Relaxed crystal structures

La2CuTaN4 (P4/mmm), relaxed in r2SCAN:
{"group": "P4/mmm", "cell": {"a": 4.021, "c": 7.869}, "sites": [["La", "2g", 0, 0, 0.2267], ["Ta", "1c", 0.5, 0.5, 0], ["Cu", "1d", 0.5, 0.5, 0.5], ["N", "2f", 0, 0.5, 0], ["N", "2h", 0.5, 0.5, 0.2697]]}

TlBa2CuO4 (P4/mmm), relaxed in r2SCAN:
{"group": "P4/mmm", "cell": {"a": 4.253, "c": 8.355}, "sites": [["Ba", "2g", 0, 0, 0.2307], ["Tl", "1c", 0.5, 0.5, 0], ["Cu", "1d", 0.5, 0.5, 0.5], ["O", "2f", 0, 0.5, 0], ["O", "2h", 0.5, 0.5, 0.2864]]}

NaCuTa2N4 (P-3m1), relaxed in r2SCAN:
{"group": "P-3m1", "cell": {"a": 3.129, "c": 11.437}, "sites": [["Cu", "1a", 0, 0, 0], ["Na", "1b", 0, 0, 0.5], ["Ta", "2d", "1/3", "2/3", 0.2536], ["N", "2c", 0, 0, 0.1615], ["N", "2d", "1/3", "2/3", 0.6513]]}

CuTaN2 (P21/m), relaxed in r2SCAN:
{"group": "P2_1/m", "cell": {"a": 5.439, "b": 3.148, "c": 6.043, "beta": 107.46}, "sites": [["Ta", "2e", 0.2672, 0.25, 0.0393], ["Cu", "2e", 0.7291, 0.25, 0.4951], ["N", "2e", 0.6507, 0.25, 0.1767], ["N", "2e", 0.8632, 0.25, 0.8146]]}

CuTaN2 (P21/m), relaxed in PBEsol:
{"group": "P2_1/m", "cell": {"a": 5.416, "b": 3.131, "c": 5.998, "beta": 107.49}, "sites": [["Ta", "2e", 0.2673, 0.25, 0.0404], ["Cu", "2e", 0.7174, 0.25, 0.4951], ["N", "2e", 0.6539, 0.25, 0.1775], ["N", "2e", 0.8669, 0.25, 0.813]]}
